Relaxed structures: P63/mmc Pt2Si3(0001) on Pn-3m Cu2O(111)

7 cells of Pt2Si3(0001) on 3 of Cu2O(111), with [1-540] along [1-21]; the film is strained by +0.6% and +0.6% in the plane and −0.3% along its normal. The learned potential PET-MAD placed the film on the substrate, for up to three pairs of terminations. DFT then relaxed up to 6 Å on each side of the interface, with the rest of the substrate held and the rest of the film rigid, and the same atoms of each slab alone.

The strained slab of P63/mmc Pt2Si3(0001) alone (28 Pt and 42 Si atoms), relaxed in r2SCAN+rVV10:
70
Lattice="0 10.3853 0 -8.9939 -5.1927 0 0 0 23.04" pbc="T T F"
Si -5.277 -1.774 6.552
Si -2.708 1.193 6.552
Si -6.562 1.935 6.552
Si -0.138 4.16 6.552
Si -3.993 4.902 6.552
Si -7.847 5.644 6.552
Si -1.423 7.869 6.552
Pt -7.449 -2.526 7.187
Pt -1.024 -0.3 7.187
Pt -4.879 0.442 7.187
Pt -8.733 1.183 7.187
Pt -2.309 3.409 7.187
Pt -6.164 4.151 7.187
Pt -3.594 7.118 7.187
Si -3.105 -1.008 8.341
Si -6.96 -0.266 8.341
Si -0.535 1.959 8.341
Si -4.39 2.701 8.341
Si -8.245 3.443 8.341
Si -1.82 5.668 8.341
Si -5.675 6.41 8.341
Pt -6.875 -2.278 9.89
Pt -0.451 -0.052 9.89
Pt -4.305 0.689 9.89
Pt -8.16 1.431 9.89
Pt -1.736 3.657 9.89
Pt -5.59 4.398 9.89
Pt -3.021 7.366 9.89
Si -4.76 -1.547 10.745
Si -8.615 -0.805 10.745
Si -2.191 1.421 10.745
Si -6.045 2.162 10.746
Si -3.475 5.13 10.745
Si -7.33 5.871 10.745
Si -0.906 8.097 10.745
Si -7.008 -2.364 12.291
Si -0.584 -0.139 12.291
Si -4.438 0.603 12.291
Si -8.293 1.345 12.291
Si -1.869 3.57 12.291
Si -5.723 4.312 12.291
Si -3.153 7.279 12.291
Pt -4.896 -1.632 13.13
Pt -8.751 -0.89 13.13
Pt -2.327 1.335 13.13
Pt -6.181 2.077 13.13
Pt -3.612 5.045 13.13
Pt -7.466 5.786 13.13
Pt -1.042 8.012 13.13
Si -8.686 -2.939 14.716
Si -2.262 -0.714 14.716
Si -6.116 0.028 14.716
Si -3.547 2.995 14.716
Si -7.401 3.737 14.716
Si -0.977 5.962 14.716
Si -4.832 6.704 14.716
Pt -4.34 -1.433 15.854
Pt -8.195 -0.691 15.854
Pt -1.771 1.534 15.854
Pt -5.625 2.276 15.854
Pt -3.056 5.243 15.854
Pt -6.91 5.985 15.854
Pt -0.486 8.211 15.854
Si -6.502 -2.181 16.495
Si -0.078 0.044 16.495
Si -3.932 0.786 16.495
Si -7.787 1.528 16.495
Si -1.362 3.754 16.495
Si -5.217 4.495 16.495
Si -2.647 7.463 16.495

The interface (108 Cu, 54 O, 28 Pt and 42 Si atoms), relaxed in r2SCAN+rVV10:
232
Lattice="0 10.3853 0 -8.9939 -5.1927 0 0 0 46.08" pbc="T T F"
O -8.992 1.224 6.998
O -2.996 1.224 6.998
O -5.994 6.417 6.998
Cu -6.023 -2.288 7.663
Cu -4.474 0.423 7.653
Cu -7.501 0.457 7.668
Cu -1.505 0.457 7.668
Cu -3.025 2.905 7.663
Cu -7.472 5.616 7.653
Cu -4.503 5.65 7.668
Cu -1.476 5.616 7.653
Cu -0.027 8.097 7.663
Cu -8.922 -2.834 7.889
Cu -5.925 2.359 7.889
Cu -2.926 7.552 7.889
O -5.995 -0.503 8.153
O -8.993 4.689 8.153
O -2.997 4.689 8.153
O -6.011 3.45 9.44
O -0.015 3.45 9.44
O -3.013 8.642 9.44
Cu -5.991 -0.231 9.99
Cu -3.005 -0.019 10.018
Cu -8.989 4.962 9.99
Cu -2.993 4.962 9.99
Cu -6.003 5.174 10.018
Cu -0.007 5.174 10.018
Cu -7.521 -2.577 10.12
Cu -4.493 -2.591 10.105
Cu -7.491 2.601 10.105
Cu -4.523 2.615 10.12
Cu -1.495 2.601 10.105
Cu -1.525 7.808 10.12
O -3.01 1.71 10.627
O -6.008 6.903 10.627
O -0.012 6.903 10.627
O -5.996 0 11.824
O 0 0 11.824
O -2.998 5.193 11.824
Cu -5.996 -3.462 12.436
Cu -7.495 -0.865 12.436
Cu -4.497 -0.865 12.436
Cu -1.499 -0.865 12.436
Cu -5.996 1.731 12.436
Cu -2.998 1.731 12.436
Cu 0 1.731 12.436
Cu -7.495 4.327 12.436
Cu -4.497 4.327 12.436
Cu -1.499 4.327 12.436
Cu -2.998 6.923 12.436
Cu 0 6.924 12.436
O -2.998 -1.731 13.048
O -5.996 3.462 13.048
O 0 3.462 13.048
O -5.996 -3.462 14.272
O -2.998 1.731 14.272
O 0 6.924 14.272
Cu -7.495 -4.327 14.884
Cu -5.996 -1.731 14.884
Cu -2.998 -1.731 14.884
Cu -7.495 0.865 14.884
Cu -4.497 0.865 14.884
Cu -1.499 0.865 14.884
Cu -5.996 3.462 14.884
Cu -2.998 3.462 14.884
Cu 0 3.462 14.884
Cu -4.497 6.058 14.884
Cu -1.499 6.058 14.884
Cu 0 8.654 14.884
O -5.996 0 15.496
O 0 0 15.496
O -2.998 5.193 15.496
O -2.998 -1.731 16.72
O -5.996 3.462 16.72
O 0 3.462 16.72
Cu -7.495 -2.596 17.332
Cu -4.497 -2.596 17.332
Cu -5.996 0 17.332
Cu -2.998 0 17.332
Cu 0 0 17.332
Cu -7.495 2.596 17.332
Cu -4.497 2.596 17.332
Cu -1.499 2.596 17.332
Cu -5.996 5.193 17.332
Cu -2.998 5.193 17.332
Cu 0 5.193 17.332
Cu -1.499 7.789 17.332
O -5.996 -3.462 17.944
O -2.998 1.731 17.944
O 0 6.924 17.944
O -5.996 0 19.168
O 0 0 19.168
O -2.998 5.193 19.168
Cu -5.996 -3.462 19.779
Cu -7.495 -0.865 19.779
Cu -4.497 -0.865 19.779
Cu -1.499 -0.865 19.779
Cu -5.996 1.731 19.779
Cu -2.998 1.731 19.779
Cu 0 1.731 19.779
Cu -7.495 4.327 19.779
Cu -4.497 4.327 19.779
Cu -1.499 4.327 19.779
Cu -2.998 6.923 19.779
Cu 0 6.924 19.779
O -2.998 -1.731 20.391
O -5.996 3.462 20.391
O 0 3.462 20.391
O -5.996 -3.462 21.615
O -2.998 1.731 21.615
O 0 6.923 21.615
Cu -7.495 -4.327 22.227
Cu -5.996 -1.731 22.227
Cu -2.998 -1.731 22.227
Cu -7.495 0.865 22.227
Cu -4.497 0.865 22.227
Cu -1.499 0.865 22.227
Cu -5.996 3.462 22.227
Cu -2.998 3.462 22.227
Cu 0 3.462 22.227
Cu -4.497 6.058 22.227
Cu -1.499 6.058 22.227
Cu 0 8.654 22.227
O -0.011 0 22.735
O -5.993 0.007 22.774
O -2.997 5.188 22.825
O -6.012 3.356 24.088
O -0.109 3.451 24.076
O -2.74 8.771 24.057
Cu -7.482 -2.58 24.44
Cu -4.311 -2.486 24.45
Cu -8.698 5.12 24.51
Cu -5.878 5.154 24.532
Cu -6.145 -0.079 24.581
Cu -2.89 0.118 24.723
Cu -7.506 2.43 24.729
Cu -2.89 5.23 24.656
Cu -0.067 5.182 24.729
Cu -4.527 2.549 24.822
Cu -1.598 2.601 24.805
O -5.859 6.983 24.827
Cu -1.335 7.786 24.782
O -8.968 1.623 25.573
O -3.057 1.754 25.596
O -8.309 5.034 26.258
O -6.12 -0.28 26.371
O -2.833 5.346 26.451
Cu -8.585 -3.575 26.581
Cu -4.402 -0.939 26.687
Cu -5.419 7.024 26.682
Cu -0.998 9.652 26.729
Cu -6.379 1.412 27.123
Cu -6.648 5.052 27.295
O -2.673 -1.124 27.425
Cu -3.751 1.59 27.394
Cu -8.95 1.62 27.552
O -7.271 3.009 27.599
O -0.022 3.097 27.569
Cu -1.8 4.221 27.635
Cu -4.328 4.835 27.556
Cu -2.893 7.003 27.565
Cu -6.858 -1.526 27.66
Si -5.191 6.887 28.905
Si -2.565 -0.707 29.07
Si -0.019 2.403 29.118
Si -3.775 3.143 29.097
Si -7.669 3.673 29.084
Si -1.358 6.036 29.214
Si -6.452 0.132 29.305
Pt -0.411 0.062 29.924
Pt -4.235 0.866 29.917
Pt -5.561 4.627 29.925
Pt -6.876 -2.133 30.12
Pt -8.213 1.558 30.146
Pt -3.072 7.539 30.112
Pt -1.727 3.785 30.179
Si -2.095 1.539 30.936
Si -5.983 2.38 30.87
Si -7.282 6.027 30.915
Si -4.721 -1.331 30.958
Si -8.586 -0.676 31.027
Si -3.45 5.309 31.006
Si -0.91 8.281 30.955
Si -0.39 0.089 32.439
Si -5.539 4.587 32.441
Si -4.245 0.88 32.452
Si -6.829 -2.131 32.555
Si -8.12 1.593 32.576
Si -1.702 3.806 32.598
Si -3.012 7.543 32.551
Pt -5.95 2.371 33.304
Pt -7.254 6.019 33.346
Pt -4.698 -1.313 33.365
Pt -8.532 -0.637 33.405
Pt -2.097 1.557 33.355
Pt -3.416 5.307 33.397
Pt -0.849 8.275 33.367
Si -2.583 -0.626 34.724
Si -6.438 0.116 34.724
Si -0.014 2.342 34.724
Si -3.868 3.083 34.724
Si -7.723 3.825 34.724
Si -1.298 6.051 34.724
Si -5.153 6.792 34.724
Pt -4.726 -1.364 36.079
Pt -8.581 -0.622 36.079
Pt -2.157 1.604 36.079
Pt -6.011 2.345 36.079
Pt -3.442 5.313 36.079
Pt -7.296 6.054 36.079
Pt -0.872 8.28 36.079
Si -6.868 -2.106 36.808
Si -0.444 0.12 36.808
Si -4.298 0.861 36.808
Si -8.153 1.603 36.808
Si -1.728 3.829 36.808
Si -5.583 4.57 36.808
Si -3.013 7.538 36.808
Si -4.728 -1.372 38.559
Si -8.583 -0.63 38.559
Si -2.159 1.595 38.559
Si -6.013 2.337 38.559
Si -3.443 5.304 38.559
Si -7.298 6.046 38.559
Si -0.874 8.271 38.559
Pt -6.869 -2.113 39.136
Pt -0.445 0.112 39.136
Pt -4.299 0.854 39.136
Pt -8.154 1.596 39.136
Pt -1.729 3.821 39.136
Pt -5.584 4.563 39.136
Pt -3.014 7.53 39.136

The strained slab of P63/mmc Pt2Si3(0001) alone (28 Pt and 42 Si atoms), relaxed in r2SCAN+rVV10:
70
Lattice="0 10.3853 0 -8.9939 -5.1927 0 0 0 23.04" pbc="T T F"
Si -8.976 -2.839 6.637
Si -2.551 -0.614 6.637
Si -6.406 0.128 6.637
Si -3.836 3.095 6.637
Si -7.691 3.837 6.637
Si -1.266 6.063 6.637
Si -5.121 6.804 6.637
Pt -6.832 -2.101 7.376
Pt -0.407 0.125 7.376
Pt -4.262 0.866 7.376
Pt -8.117 1.608 7.376
Pt -1.692 3.834 7.376
Pt -5.547 4.575 7.376
Pt -2.977 7.543 7.376
Si -4.688 -1.362 8.28
Si -8.542 -0.62 8.28
Si -2.118 1.605 8.28
Si -5.973 2.347 8.28
Si -3.403 5.315 8.28
Si -7.257 6.056 8.28
Si -0.833 8.282 8.28
Si -6.833 -2.1 9.876
Si -0.408 0.126 9.876
Si -4.263 0.867 9.876
Si -8.117 1.609 9.876
Si -1.693 3.835 9.876
Si -5.548 4.576 9.876
Si -2.978 7.544 9.876
Pt -4.691 -1.36 10.67
Pt -8.545 -0.618 10.67
Pt -2.121 1.608 10.67
Pt -5.975 2.349 10.67
Pt -3.406 5.317 10.67
Pt -7.26 6.058 10.67
Pt -0.836 8.284 10.67
Si -8.98 -2.842 12.037
Si -2.556 -0.616 12.037
Si -6.411 0.126 12.037
Si -3.841 3.093 12.037
Si -7.696 3.835 12.037
Si -1.271 6.06 12.037
Si -5.126 6.802 12.037
Pt -4.699 -1.354 13.393
Pt -8.554 -0.612 13.393
Pt -2.13 1.613 13.393
Pt -5.984 2.355 13.393
Pt -3.414 5.322 13.393
Pt -7.269 6.064 13.393
Pt -0.845 8.289 13.393
Si -6.841 -2.096 14.122
Si -0.416 0.129 14.122
Si -4.271 0.871 14.122
Si -8.126 1.613 14.122
Si -1.701 3.838 14.122
Si -5.556 4.58 14.122
Si -2.986 7.547 14.122
Si -4.701 -1.363 15.873
Si -8.556 -0.621 15.873
Si -2.131 1.605 15.873
Si -5.986 2.346 15.873
Si -3.416 5.314 15.873
Si -7.271 6.055 15.873
Si -0.847 8.281 15.873
Pt -6.842 -2.104 16.45
Pt -0.417 0.122 16.45
Pt -4.272 0.864 16.45
Pt -8.126 1.605 16.45
Pt -1.702 3.831 16.45
Pt -5.557 4.573 16.45
Pt -2.987 7.54 16.45

The interface (108 Cu, 54 O, 28 Pt and 42 Si atoms), relaxed in r2SCAN+rVV10:
232
Lattice="0 10.3853 0 -8.9939 -5.1927 0 0 0 46.08" pbc="T T F"
O -8.992 1.224 6.991
O -2.996 1.224 6.991
O -5.994 6.417 6.991
Cu -4.474 0.423 7.646
Cu -7.472 5.616 7.646
Cu -1.476 5.616 7.646
Cu -6.023 -2.288 7.656
Cu -7.501 0.457 7.661
Cu -1.505 0.457 7.661
Cu -3.025 2.905 7.656
Cu -4.503 5.65 7.661
Cu -0.027 8.097 7.656
Cu -8.922 -2.834 7.882
Cu -5.925 2.359 7.882
Cu -2.926 7.552 7.882
O -5.995 -0.503 8.146
O -8.993 4.689 8.146
O -2.997 4.689 8.146
O -6.011 3.45 9.433
O -0.015 3.45 9.433
O -3.013 8.642 9.433
Cu -5.991 -0.231 9.983
Cu -3.005 -0.019 10.011
Cu -8.989 4.962 9.983
Cu -2.993 4.962 9.983
Cu -6.003 5.174 10.011
Cu -0.007 5.174 10.011
Cu -7.521 -2.577 10.113
Cu -4.493 -2.591 10.098
Cu -7.491 2.601 10.098
Cu -4.523 2.615 10.113
Cu -1.495 2.601 10.098
Cu -1.525 7.808 10.113
O -3.01 1.71 10.62
O -6.008 6.903 10.62
O -0.012 6.903 10.62
O -5.996 0 11.817
O 0 0 11.817
O -2.998 5.193 11.817
Cu -5.996 -3.462 12.429
Cu -7.495 -0.865 12.429
Cu -4.497 -0.865 12.429
Cu -1.499 -0.865 12.429
Cu -5.996 1.731 12.429
Cu -2.998 1.731 12.429
Cu 0 1.731 12.429
Cu -7.495 4.327 12.429
Cu -4.497 4.327 12.429
Cu -1.499 4.327 12.429
Cu -2.998 6.923 12.429
Cu 0 6.924 12.429
O -2.998 -1.731 13.041
O -5.996 3.462 13.041
O 0 3.462 13.041
O -5.996 -3.462 14.265
O -2.998 1.731 14.265
O 0 6.924 14.265
Cu -7.495 -4.327 14.877
Cu -5.996 -1.731 14.877
Cu -2.998 -1.731 14.877
Cu -7.495 0.865 14.877
Cu -4.497 0.865 14.877
Cu -1.499 0.865 14.877
Cu -5.996 3.462 14.877
Cu -2.998 3.462 14.877
Cu 0 3.462 14.877
Cu -4.497 6.058 14.877
Cu -1.499 6.058 14.877
Cu 0 8.654 14.877
O -5.996 0 15.489
O 0 0 15.489
O -2.998 5.193 15.489
O -2.998 -1.731 16.713
O -5.996 3.462 16.713
O 0 3.462 16.713
Cu -7.495 -2.596 17.325
Cu -4.497 -2.596 17.325
Cu -5.996 0 17.325
Cu -2.998 0 17.325
Cu 0 0 17.325
Cu -7.495 2.596 17.325
Cu -4.497 2.596 17.325
Cu -1.499 2.596 17.325
Cu -5.996 5.193 17.325
Cu -2.998 5.193 17.325
Cu 0 5.193 17.325
Cu -1.499 7.789 17.325
O -5.996 -3.462 17.936
O -2.998 1.731 17.936
O 0 6.924 17.936
O -5.996 0 19.16
O 0 0 19.16
O -2.998 5.193 19.16
Cu -5.996 -3.462 19.772
Cu -7.495 -0.865 19.772
Cu -4.497 -0.865 19.772
Cu -1.499 -0.865 19.772
Cu -5.996 1.731 19.772
Cu -2.998 1.731 19.772
Cu 0 1.731 19.772
Cu -7.495 4.327 19.772
Cu -4.497 4.327 19.772
Cu -1.499 4.327 19.772
Cu -2.998 6.923 19.772
Cu 0 6.924 19.772
O -2.998 -1.731 20.384
O -5.996 3.462 20.384
O 0 3.462 20.384
O -5.996 -3.462 21.608
O -2.998 1.731 21.608
O 0 6.923 21.608
Cu -7.495 -4.327 22.22
Cu -5.996 -1.731 22.22
Cu -2.998 -1.731 22.22
Cu -7.495 0.865 22.22
Cu -4.497 0.865 22.22
Cu -1.499 0.865 22.22
Cu -5.996 3.462 22.22
Cu -2.998 3.462 22.22
Cu 0 3.462 22.22
Cu -4.497 6.058 22.22
Cu -1.499 6.058 22.22
Cu 0 8.654 22.22
O -5.996 0.004 22.83
O -2.991 5.193 22.812
O -0.004 10.382 22.855
O -6.017 3.279 24.023
O -0.109 3.539 24.038
O -2.874 8.714 24.036
Cu -6.007 5.099 24.397
Cu -4.443 7.815 24.446
Cu -7.554 -2.573 24.463
Cu -4.447 2.466 24.635
Cu -3.105 5.049 24.636
Cu -6.137 0.042 24.663
Cu -2.905 0.064 24.709
Cu -8.886 5.113 24.701
Cu -0.065 5.272 24.717
Cu -1.403 7.774 24.697
Cu -1.563 2.652 24.797
O -5.992 6.898 24.84
Cu -7.505 2.522 24.927
O -2.993 1.72 25.534
O -0.056 6.891 25.608
O -3.337 4.993 26.445
O -6.199 -0.049 26.489
O -8.787 5.101 26.535
Cu -4.942 4.053 26.62
Cu -4.619 -0.958 26.741
O -6.515 3.084 26.694
Cu -6.085 6.847 26.731
Cu -3.251 6.827 26.695
Cu -1.414 9.469 26.814
Cu -7.755 -0.997 26.85
O -0.448 3.462 26.857
Cu -8.871 -3.471 26.992
O -3.031 8.608 27.012
Cu -3.339 1.599 27.442
Cu -0.552 6.985 27.527
Cu -1.774 4.649 27.609
Cu -5.954 1.487 27.721
Cu -7.191 4.68 27.711
Pt -6.833 -3.444 29.052
Pt -7.953 0.388 29.133
Pt -1.437 2.548 29.136
Pt -4.374 -0.107 29.163
Pt -5.341 3.534 29.159
Pt -2.664 6.471 29.173
Pt -0.359 9.047 29.178
Si -6.361 -1.239 29.849
Si -3.635 2.033 29.837
Si -7.449 2.599 29.832
Si -4.875 5.787 29.777
Si -2.638 8.752 29.836
Si -8.892 -4.302 29.883
Si -1.073 4.808 29.885
Si -6.782 -3.395 31.448
Si -4.213 -0.333 31.527
Si -7.964 0.333 31.508
Si -1.504 2.546 31.502
Si -5.353 3.432 31.511
Si -2.798 6.369 31.521
Si -0.27 9.143 31.523
Pt -8.871 -4.225 32.331
Pt -6.323 -1.219 32.314
Pt -3.681 1.874 32.282
Pt -7.477 2.531 32.276
Pt -1.134 4.781 32.294
Pt -4.966 5.642 32.282
Pt -2.446 8.576 32.32
Si -4.526 -2.246 33.743
Si -3.231 4.42 33.691
Si -7.057 5.171 33.736
Si -0.642 7.405 33.704
Si -8.375 -1.496 33.777
Si -1.949 0.733 33.773
Si -5.763 1.466 33.757
Pt -8.783 -3.614 34.999
Pt -6.214 -0.647 34.999
Pt -3.644 2.32 34.999
Pt -7.498 3.062 34.999
Pt -1.074 5.287 34.999
Pt -4.929 6.029 34.999
Pt -2.359 8.996 34.999
Si -6.642 -2.873 35.827
Si -4.073 0.095 35.827
Si -7.927 0.836 35.827
Si -1.503 3.062 35.827
Si -5.357 3.804 35.827
Si -2.788 6.771 35.827
Si -0.218 9.738 35.827
Si -8.794 -3.607 37.397
Si -6.225 -0.639 37.397
Si -3.655 2.328 37.397
Si -7.51 3.07 37.397
Si -1.085 5.295 37.397
Si -4.94 6.037 37.397
Si -2.37 9.004 37.397
Pt -6.653 -2.864 38.326
Pt -4.083 0.104 38.326
Pt -7.938 0.845 38.326
Pt -1.514 3.071 38.326
Pt -5.368 3.813 38.326
Pt -2.799 6.78 38.326
Pt -0.229 9.747 38.326
Si -4.512 -2.121 39.102
Si -8.367 -1.379 39.102
Si -1.943 0.846 39.102
Si -5.797 1.588 39.102
Si -3.228 4.555 39.102
Si -7.082 5.297 39.102
Si -0.658 7.522 39.102

The strained slab of P63/mmc Pt2Si3(0001) alone (28 Pt and 42 Si atoms), relaxed in r2SCAN+rVV10:
70
Lattice="0 10.3853 0 -8.9939 -5.1927 0 0 0 23.04" pbc="T T F"
Pt -6.649 -3.3 6.552
Pt -4.079 -0.332 6.551
Pt -7.934 0.409 6.551
Pt -1.509 2.635 6.552
Pt -5.364 3.376 6.552
Pt -2.795 6.344 6.552
Pt -0.225 9.311 6.552
Si -8.79 -4.045 7.172
Si -6.22 -1.077 7.172
Si -3.65 1.89 7.172
Si -7.505 2.632 7.172
Si -1.081 4.857 7.172
Si -4.936 5.598 7.172
Si -2.366 8.566 7.172
Si -6.613 -3.312 8.889
Si -4.044 -0.344 8.888
Si -7.898 0.398 8.888
Si -1.474 2.623 8.889
Si -5.328 3.365 8.889
Si -2.759 6.332 8.889
Si -0.189 9.299 8.889
Pt -8.751 -4.05 9.628
Pt -6.181 -1.083 9.628
Pt -3.611 1.884 9.628
Pt -7.466 2.626 9.628
Pt -1.042 4.851 9.628
Pt -4.896 5.593 9.628
Pt -2.327 8.561 9.628
Si -4.502 -2.542 11.04
Si -8.357 -1.8 11.04
Si -1.933 0.425 11.04
Si -5.787 1.167 11.04
Si -3.217 4.135 11.04
Si -7.072 4.876 11.04
Si -0.648 7.102 11.04
Pt -8.801 -4.022 12.351
Pt -6.231 -1.055 12.351
Pt -3.662 1.912 12.351
Pt -7.516 2.654 12.351
Pt -1.092 4.879 12.351
Pt -4.947 5.621 12.351
Pt -2.377 8.588 12.351
Si -6.66 -3.281 13.179
Si -4.091 -0.314 13.179
Si -7.945 0.428 13.179
Si -1.521 2.654 13.179
Si -5.375 3.395 13.179
Si -2.806 6.363 13.179
Si -0.236 9.33 13.179
Si -8.812 -4.015 14.749
Si -6.243 -1.048 14.749
Si -3.673 1.92 14.749
Si -7.527 2.661 14.749
Si -1.103 4.887 14.749
Si -4.958 5.629 14.749
Si -2.388 8.596 14.749
Pt -6.671 -3.272 15.679
Pt -4.101 -0.305 15.679
Pt -7.956 0.437 15.679
Pt -1.532 2.662 15.679
Pt -5.386 3.404 15.679
Pt -2.816 6.372 15.679
Pt -0.247 9.339 15.679
Si -4.53 -2.529 16.454
Si -8.385 -1.788 16.454
Si -1.961 0.438 16.454
Si -5.815 1.18 16.454
Si -3.245 4.147 16.454
Si -7.1 4.889 16.454
Si -0.676 7.114 16.454
